Relaxed point defects in Ag2P3 (C2/m)

Each is one defect in a periodic cell, named by the atoms that it adds and removes. Nearby atoms may have rearranged, and its site needn't be the most stable one. Unless it was free, the lattice is the bulk crystal's, which may come from another functional.

One Ag vacancy (Ag19P30, charge +1), relaxed in r2SCAN:
49
Lattice="4.5474 7.4195 -4.427 4.5474 -7.4195 -4.427 -10.4115 0 -4.3661" pbc="T T T"
Ag -2.103 -0.042 -11.019
P 1.511 -1.756 -10.251
P 1.617 1.748 -10.263
P -4.231 -1.739 -10.198
P -4.187 1.648 -10.188
P 7.185 -0.047 -8.996
P -4.759 -0.053 -8.881
P 1.251 -0.007 -8.946
Ag -1.409 -3.768 -8.766
Ag -4.363 -3.721 -8.776
Ag -4.371 3.701 -8.826
Ag 1.607 3.679 -8.846
P 4.969 -0.079 -8.714
P -0.966 -0.014 -8.676
Ag -1.4 3.763 -8.681
P -4.496 -5.717 -7.374
P -1.401 -1.78 -7.428
P 4.621 -1.818 -7.377
P -1.352 1.73 -7.404
P 4.699 1.686 -7.433
P -4.56 5.737 -7.44
Ag -0.669 -5.971 -6.692
Ag 2.382 1.451 -6.662
Ag -3.677 -1.467 -6.637
Ag 2.342 -1.513 -6.576
Ag -3.643 1.494 -6.637
Ag -0.707 5.905 -6.549
P 3.07 -5.702 -5.818
P 0.053 -1.798 -5.79
P 0.108 1.721 -5.78
P -5.903 1.761 -5.806
P 3.031 5.625 -5.834
P -5.924 -1.77 -5.74
Ag 3.09 -3.701 -4.494
P -0.325 -0.051 -4.511
P -6.306 0.012 -4.515
Ag 3.071 3.609 -4.536
Ag 0.075 -3.777 -4.413
Ag -2.947 3.685 -4.443
Ag 0.068 3.653 -4.35
P 3.435 -0.052 -4.298
P -8.523 0.039 -4.289
P -2.55 -0.037 -4.304
P 3.037 1.717 -3.064
P -2.988 -1.793 -3.017
P 3.036 -1.813 -3.018
P -2.922 1.723 -3.039
Ag 0.754 -1.576 -2.24
Ag 0.819 1.377 -2.105

One Ag vacancy (Ag19P30, charge -1), relaxed in r2SCAN:
49
Lattice="4.5474 7.4195 -4.427 4.5474 -7.4195 -4.427 -10.4115 0 -4.3661" pbc="T T T"
Ag -1.984 1.674 -11.081
Ag -2.173 -1.359 -11.013
P 1.53 -1.774 -10.219
P 1.656 1.729 -10.18
P -4.291 1.754 -10.217
P -4.373 -1.881 -10.046
P 7.246 -0.023 -8.962
Ag -2.844 -3.714 -8.857
P -4.69 -0.026 -8.918
P 1.183 -0.022 -8.931
Ag -4.369 3.765 -8.859
Ag 1.641 3.669 -8.778
Ag -1.357 3.763 -8.775
P 5.018 -0.066 -8.69
P -1.05 -0.036 -8.697
P -4.234 -5.469 -7.465
P -1.436 -1.868 -7.524
P 4.639 1.721 -7.455
P 4.637 -1.811 -7.369
P -1.398 1.749 -7.428
P -4.441 5.74 -7.443
Ag 2.298 -1.565 -6.653
Ag -3.624 -1.313 -6.56
Ag 2.366 1.413 -6.601
Ag -3.704 1.691 -6.583
Ag -0.622 -6.098 -6.536
Ag -0.703 5.803 -6.528
P -0.01 -1.817 -5.873
P 3.093 -5.685 -5.838
P 0.068 1.72 -5.809
P -6 1.939 -5.754
P 3.066 5.644 -5.817
P -5.898 -1.677 -5.745
P -0.348 -0.07 -4.558
Ag 0.071 -3.792 -4.502
P -6.31 0.108 -4.526
Ag 3.039 3.688 -4.45
Ag 3.107 -3.716 -4.448
Ag -2.993 3.672 -4.411
P -2.58 -0.054 -4.282
P 3.489 -0.015 -4.325
Ag 0.05 3.636 -4.332
P -8.522 0.117 -4.238
P 3.053 1.733 -3.083
P -2.974 -1.793 -2.969
P 3.083 -1.765 -3.03
P -2.948 1.716 -3.013
Ag 0.768 -1.574 -2.298
Ag 0.798 1.366 -2.254

One P vacancy (Ag20P29, charge +1), loosely relaxed in r2SCAN:
49
Lattice="4.5474 7.4195 -4.427 4.5474 -7.4195 -4.427 -10.4115 0 -4.3661" pbc="T T T"
Ag -2.14 -1.771 -11.107
Ag -2.022 1.187 -11.02
P 1.57 1.835 -10.386
P -4.281 1.755 -10.27
P 1.643 -1.648 -10.14
Ag -4.522 -3.87 -9.054
P 7.273 -0.055 -8.991
P -4.693 0.002 -8.972
P 1.195 0.168 -8.973
Ag -1.446 -3.815 -8.782
P 5.031 0 -8.743
P -1.041 0.141 -8.746
Ag -4.235 3.577 -8.7
Ag 1.62 -3.477 -8.57
Ag -1.315 4.26 -8.301
P -4.389 -5.772 -7.618
P -1.495 -1.695 -7.454
P 4.522 -1.714 -7.456
P 4.633 1.784 -7.498
P -1.431 1.909 -7.467
P -4.347 5.556 -7.352
Ag -3.982 -1.785 -6.939
P -6.654 -1.621 -6.905
Ag 2.302 1.569 -6.829
Ag -0.637 -5.688 -6.583
Ag -3.581 1.186 -6.509
Ag 2.316 -1.362 -6.438
Ag -0.595 6.207 -6.397
P 3.077 5.637 -5.953
P 6.001 -1.797 -5.869
P 0.072 1.857 -5.865
P -0.03 -1.651 -5.804
P -5.891 1.55 -5.784
P 3.128 -5.555 -5.641
P -6.482 -0.44 -4.983
Ag -3.018 -3.525 -4.651
P -0.337 0.144 -4.544
Ag 3.04 3.629 -4.546
Ag 0.046 3.789 -4.462
Ag -0.008 -3.621 -4.406
P -8.635 -0.202 -4.361
P 3.509 -0.114 -4.214
P -2.569 0.221 -4.249
Ag 2.856 -3.806 -3.729
P -3.008 -1.642 -3.107
P 3.048 1.683 -3.055
P -2.876 1.906 -2.872
Ag 0.734 1.293 -2.292
Ag 1.018 -1.838 -2.185

One P vacancy (Ag20P29, charge -1), loosely relaxed in r2SCAN:
49
Lattice="4.5474 7.4195 -4.427 4.5474 -7.4195 -4.427 -10.4115 0 -4.3661" pbc="T T T"
Ag -2.047 -1.526 -11.099
Ag -2.149 1.411 -10.989
P -4.307 -1.782 -10.223
P 1.553 1.868 -10.237
P 1.648 -1.672 -10.114
P -4.399 1.732 -10.142
Ag -1.305 3.872 -9.447
Ag -4.406 -3.813 -8.952
P 7.233 -0.062 -8.982
Ag -1.398 -3.556 -8.907
P -4.721 -0.066 -8.874
P 1.181 0.126 -8.919
P 4.985 -0.015 -8.72
P -1.061 0.093 -8.679
Ag -4.282 3.644 -8.661
Ag 1.593 -3.545 -8.604
P -1.438 1.963 -7.56
P -4.464 -5.66 -7.422
P -1.527 -1.669 -7.356
P 4.575 -1.741 -7.404
P 4.607 1.75 -7.446
P -4.278 5.681 -7.381
P -6.956 -2.061 -7.127
Ag -0.782 -5.858 -6.828
Ag 2.274 1.503 -6.8
Ag -4.122 -1.83 -6.652
Ag -3.612 1.261 -6.593
Ag -0.643 6.07 -6.557
Ag 2.382 -1.423 -6.317
P 0.03 1.888 -5.908
P 3.117 5.619 -5.874
P 3.094 -5.696 -5.797
P -0.002 -1.653 -5.777
P -5.866 1.801 -5.765
P -0.342 0.156 -4.57
Ag 3.042 3.532 -4.559
Ag 0.04 3.791 -4.456
Ag -2.988 -3.594 -4.442
Ag 0.028 -3.641 -4.373
P -6.224 0.106 -4.367
Ag 2.974 -3.792 -4.344
P -2.576 0.146 -4.311
P -8.39 0.029 -4.228
P 3.503 -0.272 -4.082
P -2.947 -1.666 -3.041
P 3.08 1.614 -3.024
P -2.955 1.82 -2.936
Ag 0.799 1.253 -2.219
Ag 1.014 -1.754 -2.074

One P vacancy (Ag20P29, charge -3), loosely relaxed in r2SCAN:
49
Lattice="4.5474 7.4195 -4.427 4.5474 -7.4195 -4.427 -10.4115 0 -4.3661" pbc="T T T"
Ag -2.167 1.595 -11.106
Ag -2.063 -1.429 -10.946
P 1.617 -1.811 -10.246
P -4.352 -1.724 -10.124
P 1.667 1.752 -10.123
Ag -1.102 3.765 -9.353
P 1.246 -0.055 -8.952
Ag -4.216 3.862 -8.989
P -4.77 0.083 -8.9
P 7.262 0.083 -8.891
Ag -1.415 -3.652 -8.849
P -0.99 0.014 -8.733
P 5.018 -0.016 -8.706
Ag -4.485 -3.576 -8.584
P -1.37 1.848 -7.559
P 4.552 1.732 -7.482
P -4.363 5.717 -7.468
P -7.254 -1.76 -7.373
P 4.617 -1.771 -7.4
P -1.588 -1.685 -7.437
P -4.388 -5.583 -7.281
P -7.305 1.778 -7.324
Ag -0.723 -6.05 -6.802
Ag 2.259 -1.604 -6.693
Ag -3.617 1.194 -6.717
Ag -0.693 5.838 -6.745
Ag 2.374 1.331 -6.424
Ag -4.078 -1.844 -6.291
P -0.064 -1.771 -5.873
P 0.031 1.743 -5.857
P 6.006 1.813 -5.861
P 3.084 -5.62 -5.808
P -5.819 1.74 -5.721
P 3.141 5.731 -5.734
P -0.347 -0.013 -4.565
Ag 2.929 -3.589 -4.527
Ag -2.976 3.614 -4.477
Ag -2.924 -3.662 -4.377
Ag 0.022 -3.697 -4.408
P -6.27 0.029 -4.405
Ag 0.091 3.663 -4.377
P -2.574 -0.051 -4.262
P 3.398 0.023 -4.264
Ag 3.15 3.789 -4.29
P -8.42 0.15 -4.182
P -2.933 1.713 -3.001
P -2.89 -1.795 -2.914
Ag 0.813 -1.511 -2.371
Ag 0.897 1.47 -1.939

One P vacancy (Ag20P29, charge -2, atomic moments summing to 0.5 μB), loosely relaxed in r2SCAN:
49
Lattice="4.5474 7.4195 -4.427 4.5474 -7.4195 -4.427 -10.4115 0 -4.3661" pbc="T T T"
Ag -2.147 1.526 -11.088
Ag -2.066 -1.455 -10.984
P 1.605 -1.772 -10.236
P -4.346 -1.72 -10.156
P -4.38 1.798 -10.207
P 1.641 1.775 -10.128
Ag -1.166 3.746 -9.329
Ag -1.415 -3.623 -8.875
P 1.209 -0.034 -8.932
P -4.76 0.061 -8.894
P 7.251 0.063 -8.933
Ag -4.247 3.813 -8.914
Ag -4.47 -3.622 -8.676
P -1.035 0.015 -8.703
P 5.004 -0.007 -8.715
Ag 1.612 3.729 -8.737
P 4.579 1.743 -7.462
P -1.396 1.855 -7.526
P -4.359 5.722 -7.469
P 4.61 -1.757 -7.411
P -1.583 -1.705 -7.399
P -4.389 -5.595 -7.305
P -7.157 -1.828 -7.333
P -7.307 1.742 -7.343
Ag -0.732 -6 -6.795
Ag 2.267 -1.562 -6.688
Ag -3.628 1.214 -6.68
Ag -0.682 5.908 -6.668
Ag 2.365 1.397 -6.481
Ag -4.118 -1.832 -6.354
P 0.039 1.772 -5.851
P 3.086 -5.626 -5.83
P -0.043 -1.752 -5.848
P 3.147 5.708 -5.773
P -5.832 1.758 -5.724
P -0.331 0.013 -4.557
Ag 2.946 -3.621 -4.513
Ag -2.966 3.662 -4.455
Ag 0.033 -3.705 -4.426
P -6.262 0.055 -4.378
Ag 0.084 3.696 -4.395
Ag 3.125 3.738 -4.35
P -2.564 -0.008 -4.276
P 3.426 -0.039 -4.234
P -8.417 0.134 -4.207
P -2.937 1.746 -3.005
P -2.91 -1.75 -2.934
Ag 0.892 -1.567 -2.313
Ag 0.877 1.412 -2.014

One P vacancy (Ag20P29, charge +2, atomic moments summing to 0.7 μB), loosely relaxed in r2SCAN:
49
Lattice="4.5474 7.4195 -4.427 4.5474 -7.4195 -4.427 -10.4115 0 -4.3661" pbc="T T T"
Ag -2.125 -2.263 -11.119
Ag -2.221 0.464 -10.905
P 1.481 1.712 -10.554
P -4.408 -1.91 -10.105
P 1.618 -1.629 -10.15
P -4.28 1.737 -10.114
Ag -4.457 -4.251 -9.138
P 1.269 0.185 -8.986
P -4.754 -0.085 -8.856
P 7.235 -0.009 -8.937
Ag -4.311 3.913 -8.807
Ag -1.411 -3.642 -8.69
Ag 1.645 -3.579 -8.722
P 4.994 0.01 -8.656
P -0.971 0.168 -8.683
Ag -1.369 3.947 -8.605
P -3.779 -6.745 -8.03
P 4.572 -1.76 -7.381
P -1.467 -1.613 -7.41
P 4.67 1.787 -7.403
P -1.346 1.901 -7.4
P -7.376 -1.738 -7.268
P -4.376 6.036 -7.35
Ag 2.345 1.481 -6.767
Ag -3.739 -1.158 -6.595
Ag -0.635 -5.731 -6.546
Ag 2.335 -1.469 -6.47
Ag -3.607 1.782 -6.541
Ag -0.613 6.11 -6.488
P 0.016 -1.667 -5.792
P 0.127 1.828 -5.8
P -5.903 1.909 -5.782
P 3.036 5.659 -5.827
P 3.151 -5.645 -5.726
P -5.966 -1.579 -5.61
Ag -3.057 -3.534 -4.827
Ag 3.037 3.568 -4.64
P -0.345 0.096 -4.511
Ag 0.029 -3.669 -4.408
P -6.216 0.218 -4.391
Ag 0.068 3.767 -4.41
Ag 3.062 -3.715 -4.283
P 3.432 -0.052 -4.264
P -2.566 0.122 -4.241
P -2.962 -1.735 -3.063
P 3.045 1.753 -3.053
P -2.884 1.859 -2.911
Ag 0.74 1.314 -2.407
Ag 0.747 -1.597 -2.198

One interstitial Ag atom (Ag21P30, charge +1), relaxed in r2SCAN:
51
Lattice="4.5474 7.4195 -4.427 4.5474 -7.4195 -4.427 -10.4115 0 -4.3661" pbc="T T T"
Ag -2.163 -1.432 -11.214
Ag -2.037 1.478 -10.912
P 1.662 1.763 -10.272
P -4.32 -1.784 -10.186
P 1.638 -1.695 -10.196
Ag -4.473 3.911 -9.169
P 7.223 -0.166 -8.999
P -4.747 -0.017 -8.954
Ag -4.335 -3.784 -8.888
Ag -1.278 -3.782 -8.948
P 1.232 0.064 -8.931
P 4.991 -0.162 -8.757
Ag 1.598 3.67 -8.833
P -1.007 0.007 -8.713
Ag -1.445 3.655 -8.705
Ag 1.744 -3.473 -8.465
P 4.615 1.644 -7.555
P -1.372 -1.85 -7.5
P -4.36 -5.685 -7.448
P 4.599 -1.86 -7.405
P -4.394 5.7 -7.415
P -1.4 1.676 -7.35
Ag 2.319 1.416 -6.794
Ag -0.62 -5.863 -6.724
Ag -3.669 -2.053 -6.652
Ag -3.595 0.685 -6.619
Ag -3.647 3.327 -6.604
Ag -0.642 6.036 -6.543
Ag 2.395 -1.515 -6.438
P 0.059 -1.841 -5.86
P -5.83 1.665 -5.911
P 6.035 1.733 -5.91
P 3.033 5.554 -5.908
P 3.123 -5.781 -5.778
P 0.122 1.684 -5.782
P -5.937 -1.861 -5.738
P -0.298 -0.104 -4.551
Ag 3.033 3.524 -4.641
Ag 0.081 -3.838 -4.536
P -6.248 -0.018 -4.535
Ag 3.08 -3.866 -4.326
P 3.442 -0.132 -4.325
P -8.489 0.012 -4.316
P -2.527 0.001 -4.297
Ag 0.114 3.555 -4.285
P -2.997 -1.772 -3.073
P 3.065 1.668 -3.12
P 3.036 -1.866 -2.998
P -2.845 1.752 -2.991
Ag 0.704 -1.53 -2.406
Ag 0.872 1.388 -2.112

One interstitial P atom (Ag20P31, charge +1), loosely relaxed in r2SCAN:
51
Lattice="4.5474 7.4195 -4.427 4.5474 -7.4195 -4.427 -10.4115 0 -4.3661" pbc="T T T"
Ag -2.091 1.278 -11.227
Ag -2.057 -1.691 -10.902
P 1.463 1.894 -10.385
P -4.15 1.654 -10.015
P 1.656 -1.614 -9.923
Ag -1.699 3.362 -9.194
Ag -4.315 -3.981 -9.143
P -4.696 -0.226 -8.952
P 0.894 0.27 -9.015
P 7.23 0.034 -8.935
P -1.282 -0.169 -8.661
P 5.014 0.097 -8.651
Ag -1.375 -3.928 -8.63
Ag 1.631 -3.541 -8.5
Ag -4.433 3.369 -8.282
P -4.41 -5.853 -7.655
P 4.535 -1.826 -7.568
P -1.651 1.646 -7.497
P -1.409 -1.924 -7.305
P 4.814 1.756 -7.259
P -4.291 5.517 -7.16
P 1.69 0.949 -7.111
Ag 2.578 3.26 -7.085
Ag -3.764 -1.468 -6.885
Ag -0.731 6.134 -6.555
Ag 2.37 -1.429 -6.442
Ag -0.652 -5.83 -6.301
Ag -3.668 1.37 -6.238
P 6.019 -1.91 -5.969
P -0.068 1.61 -6.008
P 3.122 -5.686 -5.85
P -5.903 -1.935 -5.81
P 3.078 5.677 -5.785
P 0.022 -1.843 -5.677
P -5.971 1.59 -5.677
Ag -3.461 -3.36 -4.835
Ag 0.193 3.717 -4.747
Ag 3.2 -3.713 -4.51
P -6.308 -0.243 -4.47
P -0.395 -0.058 -4.496
P 3.489 -0.099 -4.332
Ag 0.355 -3.731 -4.245
P -8.513 -0.337 -4.228
P -2.608 0.006 -4.236
Ag 3.093 3.792 -4.24
P 3.051 -1.821 -3.069
P 3.114 1.665 -3.051
P -2.966 1.763 -2.953
P -3.031 -1.756 -2.918
Ag 0.76 1.464 -2.485
Ag 0.847 -1.443 -2.072

One interstitial P atom (Ag20P31, charge +3), relaxed in r2SCAN:
51
Lattice="4.5474 7.4195 -4.427 4.5474 -7.4195 -4.427 -10.4115 0 -4.3661" pbc="T T T"
Ag -1.983 1.541 -11.125
Ag -1.996 -1.473 -10.901
P 1.668 -1.927 -10.301
P -4.303 -1.769 -10.183
P -4.256 1.796 -10.201
P 1.76 1.551 -10.122
P -0.649 2.853 -9.205
P 7.32 0.138 -8.956
P 1.323 -0.264 -8.924
P -4.641 0.022 -8.946
Ag -4.4 -3.666 -8.691
P -0.915 -0.379 -8.73
P 5.086 0.038 -8.722
Ag -5.145 3.527 -8.716
Ag -1.43 -3.865 -8.595
Ag 1.791 3.511 -8.612
Ag -2.509 4.278 -8.623
P -1.237 1.519 -7.618
P 4.678 -1.769 -7.479
P -4.327 5.629 -7.494
P -4.201 -5.711 -7.407
P 4.687 1.749 -7.429
P -7.214 1.871 -7.396
P -1.351 -1.922 -7.247
Ag -3.567 1.548 -6.856
Ag 2.356 -1.545 -6.808
Ag -0.62 5.743 -6.692
Ag -0.534 -6.221 -6.543
Ag 2.488 1.398 -6.463
Ag -3.582 -1.409 -6.405
P 3.147 -5.586 -5.905
P -5.938 -1.67 -5.875
P 0.144 1.718 -5.891
P -5.76 1.819 -5.774
P 0.197 -1.799 -5.726
P 3.162 5.699 -5.688
Ag 3.046 -3.548 -4.623
P -0.243 -0.002 -4.556
Ag -3.058 3.517 -4.556
P -6.215 0.036 -4.531
Ag -0.178 3.698 -4.503
P -2.463 -0.119 -4.287
P -8.443 0.01 -4.304
P 3.526 0.151 -4.346
Ag 0.114 -3.655 -4.246
Ag 2.579 4.003 -4.043
P 3.03 -1.637 -3.144
P -2.891 1.666 -3.07
P -2.821 -1.821 -2.909
Ag 0.881 1.612 -2.304
Ag 0.811 -1.356 -2.207

One interstitial P atom (Ag20P31, charge -1), loosely relaxed in r2SCAN:
51
Lattice="4.5474 7.4195 -4.427 4.5474 -7.4195 -4.427 -10.4115 0 -4.3661" pbc="T T T"
Ag -2.049 -1.008 -10.998
Ag -1.896 1.952 -10.649
P 1.87 1.692 -10.274
P 1.634 -1.789 -10.216
P -4.238 -1.668 -10.099
P -4.725 0.174 -8.998
Ag -5.02 3.852 -9.043
Ag -1.422 -3.766 -8.867
P 7.293 -0.099 -8.945
P 1.336 -0.032 -8.94
P 5.064 -0.221 -8.766
P -0.896 -0.168 -8.661
Ag 1.704 3.527 -8.686
P -0.771 2.975 -8.578
Ag -4.342 -3.484 -8.529
Ag -2.503 4.505 -8.349
P 4.615 1.601 -7.623
P -4.366 5.813 -7.462
P -4.231 -5.579 -7.366
P -1.334 -1.925 -7.406
P 4.745 -1.891 -7.375
P -1.301 1.448 -7.259
Ag -3.685 1.548 -6.971
Ag -0.553 -6.106 -6.941
Ag 2.429 -1.694 -6.684
Ag 2.395 1.278 -6.678
Ag -3.529 -1.42 -6.45
Ag -0.555 5.823 -6.44
P -5.856 1.885 -5.983
P 6.04 1.871 -6.006
P 0.172 -1.938 -5.852
P 3.133 -5.736 -5.794
P -5.87 -1.646 -5.829
P 3.174 5.592 -5.795
P 0.196 1.563 -5.659
P -6.195 0.162 -4.659
Ag 0.034 -3.958 -4.639
P -0.196 -0.262 -4.496
Ag -3.022 3.611 -4.464
Ag 2.656 3.634 -4.544
Ag 3.05 -3.742 -4.419
P 3.474 0.032 -4.414
P -2.414 -0.174 -4.28
P -8.412 0.178 -4.278
Ag -0.125 3.391 -4.075
P 3.143 -1.707 -3.115
P -2.777 1.639 -3.082
P 3.006 1.754 -3.136
P -2.84 -1.863 -2.967
Ag 0.811 -1.502 -2.406
Ag 0.894 1.405 -1.999

One interstitial P atom (Ag20P31, charge -3), loosely relaxed in r2SCAN:
51
Lattice="4.5474 7.4195 -4.427 4.5474 -7.4195 -4.427 -10.4115 0 -4.3661" pbc="T T T"
Ag -2.207 1.466 -11.089
Ag -2.105 -1.541 -10.661
P 1.65 -1.819 -10.269
P 1.684 1.735 -10.214
P -4.441 -1.719 -10.126
P -4.368 1.813 -10.09
Ag -4.084 3.965 -9.053
P 1.349 -0.055 -8.987
P -4.8 0.047 -8.857
P 7.205 0.193 -8.908
Ag -0.952 3.085 -8.915
Ag -4.375 -3.736 -8.822
Ag 1.625 -3.668 -8.772
P 4.991 0.164 -8.752
P -0.854 -0.196 -8.652
Ag -1.344 -3.908 -8.641
Ag 1.877 3.576 -8.599
P 4.62 -1.676 -7.529
P -1.083 -1.911 -7.369
P -1.445 1.483 -7.354
P 4.61 1.817 -7.374
P -4.469 -5.598 -7.338
Ag -3.466 -1.508 -7.318
P -7.35 1.881 -7.339
P -4.514 5.618 -7.315
Ag -0.712 5.813 -6.9
Ag 2.326 -1.535 -6.814
Ag -0.558 -5.995 -6.457
Ag 2.361 1.453 -6.509
Ag -3.663 1.166 -6.343
P 3.062 -5.548 -5.839
P 0.054 1.739 -5.787
P -5.962 1.64 -5.683
P -6.678 -1.883 -5.583
P 0.215 -1.709 -5.642
P 3.075 5.797 -5.65
P -4.669 -2.391 -5.491
Ag 3.073 -3.501 -4.595
Ag 0.071 3.837 -4.582
P -6.622 -0.04 -4.427
P -0.3 0.068 -4.422
Ag 0.146 -3.657 -4.293
P 3.407 0.209 -4.325
P -2.497 -0.005 -4.214
P -8.791 0.059 -4.133
Ag 3.207 3.943 -4.15
P 2.871 -1.576 -3.178
P -2.935 1.774 -3.032
P -2.875 -1.772 -2.878
Ag 0.666 -1.337 -2.243
Ag 0.797 1.641 -2.187

One interstitial P atom (Ag20P31, charge +2, atomic moments summing to 0.6 μB), relaxed in r2SCAN:
51
Lattice="4.5474 7.4195 -4.427 4.5474 -7.4195 -4.427 -10.4115 0 -4.3661" pbc="T T T"
Ag -1.996 1.601 -11.082
Ag -2.004 -1.433 -10.892
P 1.664 -1.918 -10.291
P -4.31 -1.757 -10.184
P 1.73 1.557 -10.152
P -4.283 1.807 -10.211
P -0.592 2.896 -9.085
P -4.659 0.041 -8.952
P 7.321 0.13 -8.964
P 1.313 -0.246 -8.928
Ag -4.365 -3.693 -8.741
P -0.919 -0.351 -8.704
P 5.091 0.039 -8.74
Ag -5.155 3.524 -8.7
Ag -1.416 -3.88 -8.604
Ag 1.857 3.491 -8.617
Ag -2.53 4.267 -8.623
P -1.219 1.521 -7.574
P 4.683 -1.759 -7.488
P -4.336 5.63 -7.481
P -4.229 -5.724 -7.433
P 4.67 1.748 -7.448
P -7.206 1.878 -7.398
P -1.354 -1.938 -7.259
Ag 2.354 -1.554 -6.812
Ag -3.56 1.512 -6.842
Ag -0.622 5.753 -6.696
Ag -0.547 -6.194 -6.564
Ag 2.481 1.381 -6.477
Ag -3.596 -1.476 -6.429
P 3.147 -5.587 -5.9
P -5.952 -1.7 -5.9
P 0.154 1.702 -5.849
P -5.758 1.793 -5.772
P 0.186 -1.805 -5.736
P 3.151 5.704 -5.696
Ag 3.066 -3.54 -4.626
P -6.221 0.004 -4.551
Ag -3.055 3.513 -4.566
P -0.245 -0.025 -4.534
Ag -0.172 3.697 -4.496
P 3.52 0.158 -4.357
Ag 0.154 -3.661 -4.263
P -2.461 -0.123 -4.285
P -8.44 -0.003 -4.31
Ag 2.576 4.029 -4.023
P 3.019 -1.624 -3.158
P -2.886 1.665 -3.073
P -2.822 -1.842 -2.923
Ag 0.891 1.646 -2.287
Ag 0.804 -1.329 -2.203

Ag in place of one P atom (Ag21P29, charge +2), relaxed in r2SCAN:
50
Lattice="4.5474 7.4195 -4.427 4.5474 -7.4195 -4.427 -10.4115 0 -4.3661" pbc="T T T"
Ag -2.163 -1.219 -11.017
Ag -2.159 1.662 -10.767
P 1.572 -1.719 -10.28
P 1.585 1.756 -10.263
P -4.385 -1.726 -10.154
P 7.181 -0.069 -8.958
Ag -1.391 -3.705 -8.868
P -4.816 0.033 -8.889
P 1.219 0.002 -8.943
P 4.95 -0.092 -8.751
Ag 1.668 3.642 -8.781
Ag -4.367 3.699 -8.775
P -0.995 0.013 -8.73
Ag -1.34 3.738 -8.742
Ag -4.427 -3.55 -8.617
P -1.403 -1.768 -7.476
P 4.562 1.713 -7.522
P 4.574 -1.806 -7.413
P -1.353 1.747 -7.408
P -4.521 -5.492 -7.255
P -4.499 5.572 -7.309
Ag -0.698 -5.898 -6.727
Ag 2.298 -1.512 -6.667
Ag -3.64 1.518 -6.675
Ag -3.636 -1.488 -6.606
Ag 2.339 1.452 -6.613
Ag -0.676 6.026 -6.617
P 0.044 -1.79 -5.851
P 3.048 -5.702 -5.783
P 0.089 1.71 -5.766
P 5.931 1.774 -5.837
P 3.046 5.625 -5.809
P -5.876 -1.758 -5.746
P -5.857 1.72 -5.746
Ag 0.062 -3.794 -4.54
P -0.332 -0.08 -4.522
P -6.315 -0.026 -4.494
Ag -2.92 3.694 -4.473
Ag 3 -3.745 -4.36
Ag -8.825 0.062 -4.413
Ag 3.047 3.641 -4.429
Ag 0.042 3.657 -4.368
P -2.556 -0.055 -4.306
P 3.387 -0.024 -4.268
P -2.974 -1.796 -3.011
P 3.017 -1.779 -2.965
P -2.92 1.721 -3.042
P 3.049 1.715 -2.972
Ag 0.695 -1.441 -2.358
Ag 0.734 1.57 -2.284

Ag in place of one P atom (Ag21P29, charge -2), loosely relaxed in r2SCAN:
50
Lattice="4.5474 7.4195 -4.427 4.5474 -7.4195 -4.427 -10.4115 0 -4.3661" pbc="T T T"
Ag -2.203 1.638 -11.089
Ag -2.103 -1.364 -10.863
P 1.581 -1.834 -10.376
P -4.414 -1.662 -10.152
P 1.633 1.72 -10.026
Ag -0.598 3.313 -9.144
Ag -4.376 4.021 -9.131
P 1.184 -0.16 -8.993
Ag -1.32 -3.662 -8.888
P -4.825 0.121 -8.9
P 7.219 0.198 -8.922
P -1.058 -0.117 -8.689
P 4.983 0.093 -8.744
Ag -4.408 -3.537 -8.632
Ag 2.088 3.534 -8.443
P 4.596 -1.695 -7.476
P -1.453 1.696 -7.497
P 4.543 1.806 -7.456
P -4.477 5.792 -7.517
P -1.463 -1.827 -7.374
P -7.334 1.829 -7.31
P -4.42 -5.467 -7.188
Ag -0.813 5.645 -7.157
Ag 2.242 -1.449 -6.911
Ag -0.681 -6.217 -6.591
Ag -3.664 0.874 -6.639
Ag 2.372 1.428 -6.374
Ag -3.606 -2.236 -6.178
P 3.07 -5.605 -5.927
P 0.067 -1.759 -5.831
P 0.002 1.73 -5.85
P 5.981 1.865 -5.826
P -5.817 1.758 -5.749
P 3.066 5.796 -5.675
Ag -6.232 -1.835 -5.564
Ag 3.107 -3.515 -4.797
P -0.356 -0.009 -4.557
Ag -2.961 3.592 -4.586
Ag 0.062 3.734 -4.459
Ag 0.318 -3.636 -4.347
P -2.582 -0.084 -4.298
P 3.348 0.143 -4.313
P -6.393 0.24 -4.278
Ag 3.081 3.889 -4.194
P -8.543 0.291 -4.124
P 2.898 -1.716 -3.251
P -2.982 1.706 -3.074
P -2.912 -1.791 -2.897
Ag 0.656 -1.383 -2.397
Ag 0.9 1.511 -1.906

Ag in place of one P atom (Ag21P29, charge +1, atomic moments summing to 0.6 μB), loosely relaxed in r2SCAN:
50
Lattice="4.5474 7.4195 -4.427 4.5474 -7.4195 -4.427 -10.4115 0 -4.3661" pbc="T T T"
Ag -2.141 -1.231 -11.021
Ag -2.13 1.707 -10.796
P 1.585 1.797 -10.286
P 1.586 -1.767 -10.236
P -4.378 -1.714 -10.19
P 7.177 -0.076 -8.962
P 1.231 0.024 -8.995
Ag -1.401 -3.673 -8.895
P -4.813 0.024 -8.922
Ag 1.638 -3.696 -8.79
P 4.946 -0.092 -8.769
Ag 1.676 3.683 -8.816
P -0.986 0.021 -8.745
Ag -4.404 3.572 -8.715
Ag -1.354 3.757 -8.74
Ag -4.436 -3.473 -8.608
P -1.409 -1.748 -7.477
P 4.56 1.709 -7.537
P 4.571 -1.808 -7.43
P -1.352 1.753 -7.42
P -4.506 -5.433 -7.311
P -4.507 5.422 -7.259
Ag -0.707 -5.916 -6.752
Ag 2.329 1.426 -6.661
Ag -3.635 1.518 -6.651
Ag 2.311 -1.55 -6.624
Ag -3.641 -1.451 -6.58
Ag -0.679 6 -6.613
P 0.039 -1.782 -5.851
P 5.956 1.749 -5.876
P 3.052 -5.706 -5.769
P -5.874 1.743 -5.766
P 0.094 1.712 -5.784
P 3.046 5.625 -5.819
P -5.891 -1.721 -5.723
Ag 0.065 -3.793 -4.55
P -0.322 -0.066 -4.529
P -6.364 0.028 -4.49
Ag 3.037 3.63 -4.467
Ag 0.052 3.651 -4.378
Ag 3.012 -3.752 -4.336
Ag -8.862 -0.021 -4.279
P -2.546 -0.035 -4.302
P 3.387 -0.03 -4.286
P -2.973 -1.781 -3.019
P 3.026 -1.769 -2.96
P -2.917 1.719 -3.017
P 3.046 1.718 -3.001
Ag 0.703 -1.439 -2.345
Ag 0.748 1.54 -2.244
